Relaxed structures: amorphous SiO2/HfO2 with an oxide layer of 75% Pm and 25% Ga

Each slab has the added oxide between SiO2 below and HfO2 above. Learned potentials melted, quenched and relaxed it. DFT then relaxed only its middle, for up to 12 steps.

A slab (Ga2Hf24O108Pm6Si24), relaxed in r2SCAN:
164
Lattice="10.5 0 0 0 10.5 0 0 0 29" pbc="T T F"
O 6.786 10.088 5.109
O 1.712 0.873 5.237
O 9.535 0.22 5.314
O 4.285 0.281 5.302
O 4.627 8.132 5.368
O 4.343 5.45 5.616
O 7.779 2.079 5.668
O 3.583 2.873 5.661
O 2.183 6.984 5.684
Si 5.308 9.598 5.72
Si 8.001 0.454 5.847
Si 3.167 1.306 5.87
Si 0.483 0.132 6.049
O 9.868 6.897 5.993
Si 3.774 6.914 6.08
O 8.024 4.979 6.26
O 0.832 9.074 6.322
Si 4.42 4.039 6.444
Si 0.841 7.464 6.471
Si 7.532 3.424 6.592
O 5.934 3.531 6.65
Si 8.569 6.41 6.883
O 7.524 7.674 7.124
O 5.565 9.463 7.316
O 7.997 10.326 7.376
O 0.487 0.898 7.496
O 3.092 1.121 7.475
O 3.866 6.94 7.724
O 8.294 2.97 7.943
Si 7.041 9.083 7.878
O 3.903 4.361 7.958
O 1.005 6.893 7.995
Si 1.804 0.98 8.44
O 9.058 6.115 8.393
Si 3.947 5.738 8.831
Si 10.368 6.755 9.127
O 1.619 10.085 9.273
O 7.06 8.763 9.432
Si 7.976 2.69 9.521
O 2.119 2.085 9.586
O 5.391 5.714 9.588
O 10.214 8.239 9.795
O 8.207 1.114 9.91
O 2.811 5.903 9.929
O 6.506 2.996 10.041
O 0.135 5.686 10.343
O 9.06 3.556 10.385
Si 0.648 9.442 10.379
Ga 5.523 4.329 10.72
Si 6.517 8.845 10.927
Si 2.848 2.281 11.039
O 5.177 9.715 10.999
O 10.187 0.03 11.15
O 3.892 3.532 11.147
Si 9.462 4.881 11.205
Si 8.611 0.433 11.312
O 8.288 5.962 11.379
O 1.617 8.924 11.53
O 3.447 0.941 11.694
O 6.215 7.48 11.72
O 7.747 9.595 11.746
Pm 2.018 5.113 11.784
O 1.658 2.827 11.968
Si 4.479 10.367 12.324
O 6.222 4.856 12.439
Si 7.073 6.276 12.421
O 8.482 1.419 12.579
O 10.186 4.487 12.573
Si 2.059 8.719 13.054
O 3.619 9.184 13.104
O 1.621 7.117 13.171
O 5.611 0.434 13.309
Pm 10.486 2.247 13.362
O 7.589 6.928 13.802
Pm 6.829 2.692 13.929
O 1.194 9.583 14.115
O 2.385 4.897 14.154
Pm 7.124 9.346 14.468
Si 1.783 6.327 14.65
O 1.796 1.541 14.857
O 8.967 2.955 14.858
O 2.745 7.461 15.28
Si 1.125 0.14 15.374
O 5.135 2.439 15.367
O 10.058 0.571 15.452
O 7.059 4.63 15.455
O 0.496 6.071 15.53
O 7.271 0.968 15.668
Pm 3.026 3.28 15.716
Pm 8.807 6.114 15.688
O 4.303 5.314 15.99
O 8.266 8.398 16.096
O 5.69 8.667 16.166
Hf 8.986 1.936 16.535
Hf 4.254 7.274 16.473
O 1.715 10.081 16.767
Hf 5.842 4.534 16.924
Hf 5.748 1.335 17.072
O 9.746 3.652 17.275
O 4.514 2.996 17.525
O 7.189 2.821 17.617
O 4.291 0.12 17.7
O 5.95 6.475 17.673
Hf 7.135 8.26 17.766
O 2.131 3.409 17.931
O 8.609 6.793 17.953
O 7.335 10.344 18.13
O 3.37 7.041 18.169
O 10.254 0.891 18.326
Ga 0.585 4.231 18.255
Hf 1.555 10.31 18.721
O 5.457 4.535 19.218
O 0.477 5.658 19.252
O 0.108 8.952 19.262
Hf 3.678 3.175 19.362
O 5.511 8.416 19.382
Hf 8.918 10.396 19.443
O 5.423 1.751 19.539
Hf 4.601 6.471 19.522
Hf 9.71 7.069 19.539
Hf 7.083 3.306 19.611
Hf 4.64 10.209 19.594
O 2.86 9.167 19.807
O 2.683 1.385 19.854
O 8.131 8.523 19.915
O 3.135 5.049 20.037
O 8.02 4.973 20.026
O 8.124 1.628 20.056
O 4.123 3.334 21.619
O 9.374 3.33 21.616
O 4.124 6.833 21.618
O 9.373 6.829 21.616
O 4.123 10.332 21.619
O 9.372 10.329 21.617
O 1.595 3.33 21.815
O 6.846 3.33 21.813
O 1.595 6.832 21.813
O 6.844 6.83 21.812
O 1.595 10.332 21.814
O 6.844 10.33 21.812
Hf 2.707 1.582 22.102
Hf 7.957 1.58 22.098
Hf 2.708 5.083 22.102
Hf 7.958 5.08 22.099
Hf 2.709 8.582 22.101
Hf 7.957 8.581 22.099
Hf 0.12 3.33 23.202
Hf 5.372 3.33 23.204
Hf 0.12 6.829 23.202
Hf 5.371 6.83 23.202
Hf 0.122 10.329 23.203
Hf 5.372 10.329 23.203
O 1.266 1.58 23.626
O 4.074 1.583 23.577
O 6.516 1.58 23.625
O 9.323 1.583 23.574
O 1.265 5.08 23.624
O 4.074 5.087 23.578
O 6.516 5.079 23.624
O 9.324 5.082 23.575
O 1.266 8.581 23.626
O 4.074 8.583 23.577
O 6.517 8.579 23.622
O 9.324 8.581 23.574

A slab (Ga2Hf24O108Pm6Si24), relaxed in r2SCAN:
164
Lattice="10.5 0 0 0 10.5 0 0 0 29" pbc="T T F"
O 10.209 9.089 5.285
O 7.659 10.104 5.275
O 9.969 1.146 5.372
O 5.818 1.536 5.39
O 5.078 9.391 5.35
O 4.571 6.675 5.466
O 2.568 8.235 5.485
O 1.618 2.688 5.636
O 4.926 4.071 5.837
Si 9.177 10.267 5.806
Si 6.171 0 5.851
O 2.42 5.132 5.877
Si 4.148 8.184 5.939
O 7.561 3.459 6.025
Si 1.2 8.951 5.999
O 1.77 10.483 6.011
Si 0.911 1.338 6.141
Si 6.017 2.934 6.229
Si 4.015 5.354 6.254
Si 1.333 4.062 6.47
O 10.188 4.301 6.477
Si 8.727 3.839 7.114
O 0.701 8.116 7.303
O 9.097 10.41 7.445
O 6.209 0.022 7.481
O 4.386 8.223 7.562
O 0.667 1.459 7.741
O 5.759 2.565 7.8
O 4.184 5.686 7.863
O 1.819 3.884 7.992
O 8.077 5.046 7.975
O 8.884 2.545 8.087
Si 9.695 1.157 8.331
Si 5.887 1.155 8.591
Si 4.749 7.035 8.622
O 1.276 6.237 8.755
O 6.361 6.863 8.832
Si 0.97 7.788 8.838
O 2.188 8.951 9.053
O 4.48 0.245 9.17
Si 1.654 4.787 9.274
Si 7.313 5.625 9.27
Si 3.613 9.412 9.737
O 9.738 0.717 9.86
O 6.776 1.326 9.904
O 4.303 7.879 9.935
O 0.448 4.139 10.128
O 6.339 4.593 10.085
O 2.993 4.891 10.147
O 8.504 6.023 10.291
O 0.185 7.978 10.297
O 3.296 9.833 11.27
Si 9.71 0.789 11.475
Si 6.762 1.347 11.541
Si 0.355 3.743 11.681
Si 6.201 4.316 11.69
Si 3.19 4.98 11.738
O 10.459 2.192 11.867
Si 8.648 5.911 11.903
Si 0.053 8.273 11.947
O 8.181 0.722 11.989
O 6.823 2.881 12.034
O 4.611 4.217 12.07
O 10.415 9.948 12.076
O 5.484 0.608 12.159
O 1.866 4.042 12.315
O 9.744 4.738 12.362
O 7.158 5.442 12.43
O 9.21 7.351 12.396
Si 3.954 0.109 12.523
O 3.193 6.354 12.46
O 2.978 1.278 13.018
O 1.084 7.949 13.124
O 4.066 9.579 13.796
Pm 3.018 3.291 14.364
Pm 3.683 7.224 14.421
Pm 1.411 10.303 14.433
O 10.102 1.285 14.508
O 7.095 9.753 14.604
O 5.068 2.495 14.887
O 4.528 5.202 14.974
O 10.071 9.126 15.174
Hf 8.701 0.033 15.294
Pm 0.054 7.005 15.291
Pm 5.391 0.366 15.381
O 1.573 4.978 15.51
O 2.096 1.739 15.64
Pm 10.182 3.37 15.623
O 2.206 8.438 15.627
O 8.918 5.287 15.735
O 7.735 1.74 15.858
Ga 5.268 3.918 15.985
O 3.708 3.55 17.183
O 3.639 6.9 17.291
O 3.67 10.416 17.262
O 6.408 3.714 17.386
O 6.443 6.81 17.42
O 6.24 0.232 17.509
Hf 7.942 5.408 17.528
O 1.081 6.903 17.459
O 8.956 7.307 17.481
O 8.753 10.3 17.474
O 1.135 10.452 17.472
O 1.094 3.389 17.552
O 8.938 3.409 17.564
Hf 2.409 5.213 17.645
Hf 2.413 1.647 17.658
Hf 2.497 8.673 17.652
Hf 7.716 1.708 17.848
Ga 7.93 8.692 18.203
Hf 5.134 6.901 18.897
Hf 5.001 10.47 19.005
O 3.958 1.765 19.06
Hf 10.32 3.462 19.097
Hf 5.103 3.553 19.051
O 3.904 5.204 19.128
O 9.258 5.311 19.107
Hf 10.357 7.041 19.069
O 4.005 8.677 19.093
Hf 10.372 10.453 19.053
O 9.243 1.642 19.245
O 1.292 5.207 19.424
O 1.313 8.693 19.41
O 6.514 8.752 19.385
O 1.261 1.691 19.458
O 6.48 1.896 19.482
O 6.482 5.206 19.484
O 9.287 8.77 19.518
O 0.128 3.489 21.128
O 5.379 3.491 21.132
O 0.133 6.992 21.131
O 5.382 6.99 21.131
O 0.131 10.494 21.131
O 5.381 10.493 21.133
O 2.656 3.491 21.33
O 7.907 3.49 21.328
O 2.66 6.989 21.329
O 7.91 6.991 21.326
O 2.659 10.491 21.329
O 7.908 10.491 21.335
Hf 1.546 1.74 21.614
Hf 6.796 1.74 21.618
Hf 1.546 5.241 21.615
Hf 6.795 5.24 21.615
Hf 1.548 8.74 21.615
Hf 6.797 8.74 21.617
Hf 4.131 3.49 22.72
Hf 9.383 3.489 22.716
Hf 4.134 6.989 22.718
Hf 9.382 6.989 22.716
Hf 4.133 10.491 22.718
Hf 9.386 10.489 22.719
O 0.181 1.741 23.088
O 2.988 1.741 23.141
O 5.429 1.742 23.09
O 8.24 1.742 23.143
O 0.178 5.24 23.086
O 2.987 5.241 23.144
O 5.429 5.239 23.088
O 8.238 5.24 23.139
O 0.18 8.742 23.087
O 2.989 8.741 23.14
O 5.43 8.739 23.089
O 8.239 8.738 23.143

A slab (Ga2Hf24O108Pm6Si24), relaxed in r2SCAN:
164
Lattice="10.5 0 0 0 10.5 0 0 0 30" pbc="T T F"
O 7.376 3.233 5.346
O 6.539 0.26 5.755
Si 7.037 1.801 6.131
O 9.09 5.178 6.247
O 6.461 5.6 6.301
Si 7.638 4.477 6.387
O 8.537 1.467 6.659
O 10.352 9.984 6.716
O 4.227 7.091 6.76
O 6.605 8.215 6.819
O 0.634 2.072 6.94
O 5.668 2.308 6.871
O 10.481 7.232 6.975
Si 6.073 9.755 6.971
Si 5.798 6.813 7.13
O 4.453 9.65 7.108
Si 9.944 0.983 7.246
O 2.06 8.692 7.241
O 3.15 3.108 7.337
O 0.946 4.693 7.348
Si 10.15 5.696 7.372
Si 0.469 8.68 7.492
Si 3.575 8.362 7.578
Si 1.544 3.213 7.677
O 7.687 3.846 7.885
Si 4.573 2.698 7.997
O 6.627 10.364 8.387
O 5.784 6.479 8.737
O 9.738 0.863 8.846
O 5.279 3.87 8.912
O 9.519 5.755 8.865
O 4.537 1.378 8.953
O 0.088 8.867 9.074
O 3.736 7.984 9.167
O 1.504 2.949 9.265
Si 6.876 3.673 9.27
Si 5.978 0.838 9.518
Si 0 10.331 9.828
O 6.961 2.143 9.866
Si 4.735 6.938 9.906
O 1.502 0.431 10.15
O 7.421 4.755 10.314
Si 8.849 5.596 10.334
O 3.892 5.711 10.523
Si 1.715 2.009 10.58
O 6.01 10.43 10.842
O 8.64 7.051 10.98
O 5.484 7.789 11.036
O 9.647 10.374 11.166
O 9.655 4.607 11.29
O 3.104 2.211 11.373
O 0.508 2.42 11.576
O 1.674 4.739 11.763
Si 5.879 9.142 11.859
Si 3.115 5.468 11.956
Si 0.331 3.947 12.173
Si 8.553 7.7 12.482
O 7.305 8.733 12.521
O 2.893 6.862 12.644
O 5.346 2.145 12.749
Si 3.847 2.704 12.775
O 4.018 4.385 12.802
Si 9.941 10.253 12.778
Pm 7.505 2.475 12.855
O 9.829 8.621 12.882
Pm 2.695 8.988 13.034
O 4.806 9.542 12.953
O 0.956 0.051 13.286
O 8.986 0.815 13.528
O 8.581 6.46 13.519
O 10.324 3.704 13.66
O 2.984 2.446 14.12
O 6.916 3.72 14.492
O 0.51 6.59 14.674
Pm 0.635 1.895 14.777
Si 9.409 6.619 14.956
O 3.152 8.321 15.056
O 8.909 8.075 15.475
Pm 4.697 4.057 15.634
Ga 1.95 7.06 15.618
Ga 8.033 3.955 15.972
O 8.976 5.494 16.016
O 6.572 0.043 16.312
O 9.091 2.456 16.312
O 10.225 10.372 16.385
Pm 4.633 9.367 16.516
O 3.058 5.941 16.593
O 2.502 10.477 16.576
Hf 8.139 9.333 16.73
O 1.214 2.255 16.969
O 6.504 3.901 17.043
Si 1.111 9.744 17.003
O 4.145 2.486 17.052
O 6.475 7.957 17.067
O 1.219 8.119 17.062
Hf 9.929 1.695 17.998
Pm 6.459 1.804 18.014
Hf 2.728 1.651 18.116
O 8.324 0.283 18.388
O 8.807 8.322 18.395
O 4.532 0.35 18.516
Hf 2.847 6.54 18.549
O 0.982 10.446 18.515
O 1.041 5.4 18.602
O 4.715 5.556 18.625
Hf 6.341 6.846 18.692
O 4.154 8.152 18.709
O 8.616 2.906 18.945
O 8.113 5.833 18.864
Hf 10.001 6.809 19.166
O 0.713 2.416 19.447
O 3.129 3.096 19.611
O 1.468 7.714 19.575
O 6.21 3.088 19.975
O 6.466 8.315 19.997
Hf 1.264 4.124 20.143
Hf 8.216 9.54 20.114
Hf 4.754 9.645 20.097
Hf 4.665 4.272 20.21
Hf 7.943 4.265 20.154
Hf 0.986 9.475 20.311
O 6.433 0.217 20.621
O 9.909 5.218 20.623
O 2.893 5.505 20.588
O 9.748 8.122 20.644
O 2.85 10.374 20.643
O 9.846 0.194 20.693
O 6.315 5.562 20.689
O 1.123 4.26 22.315
O 4.617 4.261 22.314
O 8.12 4.265 22.309
O 1.117 9.511 22.312
O 4.626 9.512 22.31
O 8.116 9.513 22.312
O 1.119 1.536 22.512
O 4.622 1.536 22.505
O 8.12 1.541 22.496
O 1.122 6.786 22.507
O 4.62 6.788 22.503
O 8.119 6.789 22.505
Hf 2.869 0.424 22.795
Hf 6.372 0.421 22.794
Hf 9.867 0.423 22.796
Hf 2.871 5.671 22.799
Hf 6.369 5.673 22.794
Hf 9.87 5.675 22.795
Hf 1.12 3.009 23.899
Hf 4.622 3.006 23.896
Hf 8.12 3.007 23.891
Hf 1.12 8.257 23.895
Hf 4.621 8.257 23.894
Hf 8.119 8.258 23.896
O 2.872 1.858 24.322
O 6.374 1.857 24.319
O 9.865 1.86 24.322
O 2.869 4.299 24.273
O 6.368 4.298 24.265
O 9.868 4.301 24.266
O 2.872 7.11 24.323
O 6.368 7.107 24.322
O 9.87 7.109 24.321
O 6.369 9.55 24.27
O 2.87 9.55 24.264
O 9.865 9.551 24.267

A slab (Ga2Hf24O108Pm6Si24), relaxed in r2SCAN:
164
Lattice="10.5 0 0 0 10.5 0 0 0 29" pbc="T T F"
O 6.931 1.698 5.055
O 6.355 4.455 5.284
O 7.755 9.486 5.279
O 8.863 3.273 5.404
O 6.727 7.056 5.554
O 9.401 7.14 5.642
Si 7.271 3.165 5.699
Si 6.895 0.259 5.856
O 0.881 2.665 5.892
Si 8.002 7.991 5.941
O 5.298 10.439 5.859
O 4.234 6.1 5.969
Si 5.842 5.8 6.1
O 1.516 6.285 6.107
O 3.029 1.208 6.477
Si 10.006 3.238 6.541
O 3.01 3.944 6.499
Si 10.464 6.344 6.648
Si 2.876 5.554 6.693
Si 2.219 2.569 6.811
O 10.113 4.796 6.987
Si 4.367 0.51 7.062
O 7.133 3.147 7.312
O 7.339 0.576 7.415
O 8.03 8.326 7.525
O 6.109 5.636 7.687
O 9.803 2.257 7.859
O 5.075 1.674 7.965
O 4.183 9.731 8.024
O 10.271 7.116 8.072
Si 6.678 1.872 8.182
O 2.779 5.827 8.292
O 1.797 2.549 8.391
Si 8.895 7.682 8.73
Si 0.351 2.293 9.114
Si 6.502 5.715 9.221
O 7.611 6.872 9.455
Si 3.474 5.445 9.694
Si 4.191 9.652 9.685
O 6.929 1.995 9.753
O 0.428 0.87 9.885
O 5.042 5.799 9.928
O 3.373 3.845 9.99
O 7.274 4.534 10.046
O 9.381 8.571 9.967
O 2.709 10.108 10.107
O 0.034 3.434 10.166
O 4.659 8.269 10.306
O 5.249 0.172 10.477
Si 1.56 0.369 10.936
O 2.599 6.178 10.862
Si 6.009 1.481 10.984
Si 3.365 3.001 11.366
O 2.283 1.798 11.513
Si 7.886 5.014 11.466
O 9.312 5.762 11.548
O 4.904 2.523 11.608
Pm 10.08 8.114 11.935
O 0.929 9.914 12.041
O 7.094 1.185 12.161
Pm 0.219 4.081 12.224
Pm 5.742 7.948 12.224
O 6.758 5.794 12.333
O 8.183 3.638 12.393
Si 2.716 5.816 12.445
O 2.793 4.122 12.473
Si 7.929 2.163 13.138
O 1.278 6.174 13.105
O 4.027 6.43 13.125
O 8.116 8.478 13.178
O 9.421 1.658 13.524
O 4.53 9.071 13.846
O 7.058 2.589 14.436
O 0.037 4.01 14.516
Pm 6.936 4.937 14.472
O 8.755 6.355 14.635
Si 7.964 7.825 14.666
O 6.418 7.283 14.786
O 6.38 0.113 15.001
Si 4.878 10.082 15.037
Ga 10.252 2.329 15.066
O 3.804 0.829 15.19
Pm 4.116 7.064 15.334
Pm 0.241 5.97 15.541
O 5.086 4.875 15.833
O 1.431 2.102 15.859
O 1.923 7.381 15.903
O 8.633 8.58 15.929
Ga 7.288 1.286 16.033
Si 2.53 0.939 16.187
O 8.839 2.353 16.25
O 4.72 9.143 16.404
O 1.855 10.025 16.422
O 7.678 0.046 17.498
Hf 5.309 3.909 17.524
O 7.238 4.808 17.539
O 3.136 1.647 17.599
O 6.543 2.26 17.559
O 0.007 4.537 17.57
Hf 1.69 8.425 17.62
O 10.349 7.21 17.662
O 3.587 7.093 17.814
O 3.303 4.319 17.856
Hf 8.773 3.432 18.038
O 6.866 7.677 18.035
Hf 8.699 8.746 17.968
O 10.418 2.087 18.156
Hf 1.616 3.206 18.182
Hf 4.98 8.54 18.317
O 0.119 9.613 18.374
O 3.079 9.499 18.78
Hf 6.926 0.909 19.252
O 5.307 4.939 19.254
Hf 10.454 6.01 19.325
Hf 7.054 6.078 19.309
Hf 3.606 0.802 19.432
Hf 3.369 5.825 19.376
O 5.394 10.14 19.406
Hf 10.17 0.664 19.473
O 1.578 4.669 19.622
O 8.753 4.852 19.552
O 8.53 2.184 19.738
O 1.68 7.254 19.696
O 8.486 10.081 19.709
O 1.783 1.857 19.821
O 5.147 2.118 19.801
O 8.768 7.373 19.765
O 5.114 7.29 19.916
O 3.43 0.928 21.488
O 6.933 0.928 21.487
O 10.428 0.922 21.485
O 3.424 6.177 21.485
O 6.931 6.179 21.482
O 10.434 6.172 21.483
O 10.43 3.448 21.679
O 3.431 3.453 21.676
O 6.93 3.454 21.673
O 3.43 8.703 21.677
O 6.93 8.705 21.674
O 10.432 8.699 21.676
Hf 1.681 2.334 21.968
Hf 5.18 2.337 21.968
Hf 8.679 2.335 21.969
Hf 1.68 7.583 21.969
Hf 5.179 7.589 21.966
Hf 8.679 7.586 21.964
Hf 3.43 4.921 23.067
Hf 6.93 4.922 23.064
Hf 10.43 4.92 23.068
Hf 3.43 10.17 23.069
Hf 6.931 10.171 23.067
Hf 10.43 10.168 23.067
O 1.678 0.96 23.439
O 5.18 0.962 23.439
O 8.681 0.962 23.443
O 1.677 6.21 23.444
O 5.178 6.213 23.435
O 8.68 6.213 23.435
O 1.681 3.769 23.494
O 5.181 3.772 23.494
O 8.677 3.772 23.494
O 1.681 9.019 23.495
O 5.181 9.02 23.495
O 8.679 9.02 23.491

A slab (Ga2Hf24O108Pm6Si24), relaxed in r2SCAN:
164
Lattice="10.5 0 0 0 10.5 0 0 0 29" pbc="T T F"
O 0.493 5.216 5.051
O 2.573 7.153 5.239
O 10.473 7.84 5.494
O 10.097 2.412 5.655
Si 1.056 6.641 5.677
O 5.292 7.533 5.759
O 3.752 9.564 5.791
O 7.954 8.522 5.904
Si 0.107 3.94 6.043
O 7.368 5.939 6.119
Si 3.743 7.962 6.091
O 5.491 1.182 6.258
Si 6.806 7.455 6.374
Si 9.496 8.738 6.446
O 10.063 10.273 6.381
O 2.925 1.389 6.53
Si 4.159 0.345 6.683
O 1.523 3.655 6.747
O 8.011 1.134 6.791
Si 9.605 1.288 6.763
O 6.892 3.44 6.911
O 9.396 4.462 6.981
Si 7.82 4.749 7.144
Si 6.64 1.864 7.188
O 1.114 6.364 7.269
Si 2.595 2.684 7.421
O 3.906 3.559 7.74
O 3.295 7.754 7.655
O 6.683 7.696 7.986
O 9.544 8.254 8.008
O 5.128 5.672 8.208
O 4.412 10.347 8.22
O 10.08 1.79 8.257
Si 2.109 6.927 8.401
O 7.615 5.301 8.663
O 6.284 1.548 8.754
O 2.072 2.208 8.857
Si 4.027 4.717 8.861
Si 6.416 6.373 8.871
O 0.903 10.204 8.856
O 2.714 5.614 9.1
Si 0.812 1.264 9.269
Si 0.068 8.828 9.252
Si 5.401 0.287 9.478
O 1.26 7.758 9.457
Pm 8.894 3.071 10.04
O 6.735 10.126 10.205
O 4.388 4.048 10.284
O 6.036 6.838 10.328
O 9.861 9.124 10.639
O 4.336 0.198 10.729
O 0.271 1.722 10.673
O 9.955 4.591 10.94
O 7.638 1.923 11.352
O 2.042 4.143 11.512
Si 7.228 0.39 11.603
Si 3.649 4.385 11.741
Si 5.414 6.845 11.84
O 4.083 5.932 12.008
Si 0.539 4.538 12.128
O 4.963 8.378 12.14
Si 9.904 9.484 12.283
Si 4.64 9.99 12.263
O 8.493 10.331 12.405
O 6.63 6.078 12.579
O 6.019 0.242 12.667
Pm 1.967 1.787 12.735
O 4.008 3.342 12.882
O 0.636 5.925 12.863
O 0.536 10.475 12.851
O 0.178 3.237 13.073
O 9.647 8.137 13.059
O 3.461 10.427 13.243
O 6.839 3.41 13.654
Si 6.96 5.007 13.777
Pm 8.703 2.102 14.007
O 8.452 5.299 14.396
Hf 10.056 6.724 14.362
O 2.418 2.297 14.968
O 5.944 5.409 14.97
Pm 4.642 3.426 15.342
O 0.859 7.918 15.345
O 7.627 0.703 15.357
O 0.859 5.225 15.437
O 5.3 9.607 15.672
Pm 2.995 10.262 15.656
O 10.12 2.249 15.774
Ga 1.101 3.421 15.764
O 8.615 7.538 15.757
Si 6.357 0.23 16.171
O 3.403 8.175 16.198
Hf 2.143 6.63 16.309
O 3.545 5.164 16.352
Hf 7.468 5.965 16.364
O 5.323 1.482 16.527
Pm 9.975 8.718 17.178
O 6.386 4.239 17.377
O 6.037 6.86 17.402
O 1.183 10.473 17.401
O 8.959 5.5 17.499
O 1.234 3.145 17.64
Hf 5.018 8.569 17.628
O 6.68 9.971 17.607
Hf 10.129 1.713 17.778
O 0.968 6.929 17.892
O 3.983 3.177 18.033
O 3.776 10.256 18.043
O 9.088 0.061 18.244
Hf 4.684 5.268 18.162
Ga 4.68 1.473 18.441
O 8.679 2.753 18.393
O 3.694 7.184 18.468
O 8.654 8.117 19.058
Hf 7.092 3.513 19.23
Hf 2.27 3.209 19.34
Hf 9.3 6.152 19.295
Hf 2.015 10.434 19.266
Hf 7.599 9.808 19.443
O 3.044 5.011 19.461
O 6.176 1.56 19.584
Hf 2.09 6.747 19.575
O 5.892 8.761 19.642
O 0.705 1.515 19.653
O 3.214 1.49 19.716
O 5.622 4.87 19.817
O 0.562 5.239 19.821
O 1.219 8.634 19.81
O 8.095 4.968 20.078
O 4.251 3.29 21.408
O 9.502 3.285 21.398
O 4.25 6.786 21.409
O 9.499 6.784 21.399
O 4.25 10.286 21.406
O 9.501 10.284 21.402
O 1.532 3.282 21.602
O 6.781 3.283 21.594
O 1.531 6.785 21.604
O 6.777 6.781 21.6
O 1.53 10.283 21.606
O 6.78 10.283 21.592
Hf 0.418 1.532 21.887
Hf 5.665 1.532 21.884
Hf 0.418 5.033 21.884
Hf 5.663 5.03 21.891
Hf 0.417 8.532 21.887
Hf 5.665 8.533 21.886
Hf 3.003 3.283 22.995
Hf 8.254 3.28 22.983
Hf 3.003 6.783 22.996
Hf 8.254 6.779 22.985
Hf 3.005 10.283 22.994
Hf 8.251 10.28 22.984
O 1.858 1.533 23.419
O 4.301 1.536 23.36
O 7.107 1.53 23.407
O 9.549 1.535 23.358
O 1.857 5.033 23.415
O 4.3 5.034 23.37
O 7.108 5.029 23.413
O 9.549 5.03 23.355
O 1.859 8.533 23.419
O 4.302 8.535 23.364
O 7.109 8.534 23.408
O 9.55 8.529 23.358

A slab (Ga2Hf24O108Pm6Si24), relaxed in r2SCAN:
164
Lattice="10.5 0 0 0 10.5 0 0 0 29" pbc="T T F"
O 1.396 0.926 5.138
O 4.021 1.155 5.179
O 2.792 8.955 5.184
O 6.609 2.054 5.333
O 0.823 3.657 5.443
Si 2.76 0.124 5.598
O 9.337 1.757 5.585
O 4.261 6.503 5.635
O 4.731 3.863 5.708
Si 0.438 2.083 5.828
Si 5.057 2.26 5.866
O 1.676 6.366 6.032
Si 2.963 7.455 6.015
O 9.622 5.495 6.244
Si 7.914 2.068 6.338
Si 0.707 5.04 6.381
Si 5.08 5.308 6.433
O 6.716 5.609 6.445
O 8.079 3.522 7.042
Si 8.201 5.135 7.014
O 2.84 0.066 7.217
O 0.707 1.94 7.41
O 7.493 1.018 7.529
O 5.08 1.998 7.479
O 3.342 8.028 7.492
O 5.368 9.921 7.792
O 1.086 4.467 7.894
O 4.499 5.243 7.962
Si 3.788 9.513 7.985
Si 6.01 0.874 8.208
O 8.447 5.785 8.472
Si 0.792 3.009 8.613
Si 4.269 5.953 9.428
O 2.041 2.491 9.515
O 5.508 6.998 9.58
O 3.518 9.45 9.565
O 10.062 3.228 9.685
O 9.176 8.012 9.692
O 6.364 0.812 9.785
O 2.933 6.83 9.83
O 0.998 8.947 9.842
Si 8.882 6.456 9.854
Si 2.5 8.396 10.292
O 8.885 10.379 10.417
O 4.593 4.753 10.489
O 10.169 5.748 10.496
Si 10.014 9.124 10.548
Si 7.273 10.367 10.767
Si 6.371 7.285 10.89
O 6.711 8.847 10.859
Si 10.27 4.219 11.011
O 7.673 6.33 10.952
Si 2.07 2.602 11.133
O 1.299 3.999 11.495
O 3.572 2.67 11.673
O 1.291 1.379 11.854
Si 4.593 3.903 11.874
O 2.696 8.59 11.863
O 10.249 8.96 12.123
O 9.22 3.992 12.207
O 6.927 0.358 12.258
O 5.6 7.075 12.301
O 5.893 3.293 12.574
O 4.02 4.987 13.021
Ga 1.333 8.95 13.032
Pm 8.245 2.046 13.072
Si 1.095 1.365 13.505
Si 4.933 6.235 13.555
Pm 5.905 9.293 13.679
O 10.07 1.228 13.899
O 1.897 0 14.022
O 7.908 7.834 14.049
O 1.766 2.69 14.124
Pm 8.549 5.419 14.143
O 1.357 7.55 14.165
O 4.111 7.501 14.187
O 6.043 5.612 14.52
O 7.683 3.463 14.595
Pm 5.474 3.39 14.948
O 7.775 10.319 14.908
O 5.111 0.528 15.126
Si 2.674 7.348 15.063
Si 8.078 8.728 15.393
O 10.216 4.464 15.527
O 2.752 5.794 15.481
Hf 1.687 4.159 15.559
O 6.547 8.519 16.073
Pm 3.002 0.424 16.159
O 3.24 2.952 16.193
O 2.803 8.497 16.178
O 9.404 8.528 16.247
Ga 6.621 0.45 16.28
O 6.847 2.228 16.697
Pm 9.704 3.227 17.607
O 1.374 1.647 17.655
O 1.307 4.305 17.704
O 7.375 10.162 17.794
O 1.056 6.998 17.901
O 4.364 9.694 17.904
O 4.519 1.757 18.047
O 4.595 4.333 18.033
O 7.788 4.4 17.991
O 4.519 7.123 17.976
O 1.097 9.56 18.014
O 8.027 7.337 18.133
Hf 9.951 8.174 18.181
Hf 6.194 8.269 18.185
Hf 2.867 2.983 18.313
Hf 2.774 8.195 18.299
Hf 6.16 3.109 18.405
O 9.581 1.453 19.091
Hf 0.966 0.475 19.39
Hf 4.487 0.374 19.55
Hf 1.026 5.58 19.46
Hf 4.535 5.725 19.531
Hf 8.026 5.747 19.516
Hf 7.988 0.332 19.575
O 6.416 1.588 19.708
O 6.253 6.806 19.734
O 9.843 6.762 19.722
O 2.714 1.515 19.794
O 9.854 4.248 19.78
O 2.749 6.754 19.767
O 9.673 9.495 19.843
O 2.744 4.239 19.95
O 6.205 9.475 19.945
O 6.252 4.317 20.048
O 2.814 9.483 19.958
O 1.004 0.139 21.62
O 4.513 0.139 21.622
O 8.003 0.14 21.623
O 1.008 5.39 21.62
O 4.511 5.388 21.621
O 8.005 5.39 21.621
O 1.008 2.859 21.809
O 4.51 2.858 21.811
O 8.012 2.859 21.813
O 1.004 8.11 21.823
O 4.507 8.11 21.82
O 8.002 8.108 21.822
Hf 2.759 3.973 22.098
Hf 6.26 3.976 22.098
Hf 9.759 3.974 22.099
Hf 2.755 9.221 22.104
Hf 6.255 9.226 22.109
Hf 9.752 9.222 22.106
Hf 1.006 1.386 23.203
Hf 4.508 1.387 23.205
Hf 8.008 1.388 23.207
Hf 1.004 6.633 23.209
Hf 4.506 6.634 23.209
Hf 8.002 6.633 23.21
O 2.756 0.087 23.576
O 6.256 0.091 23.586
O 9.753 0.088 23.579
O 2.757 2.529 23.623
O 6.258 2.534 23.624
O 9.76 2.532 23.629
O 2.755 5.334 23.576
O 6.257 5.336 23.58
O 9.756 5.336 23.578
O 2.755 7.777 23.632
O 6.253 7.78 23.638
O 9.752 7.778 23.634
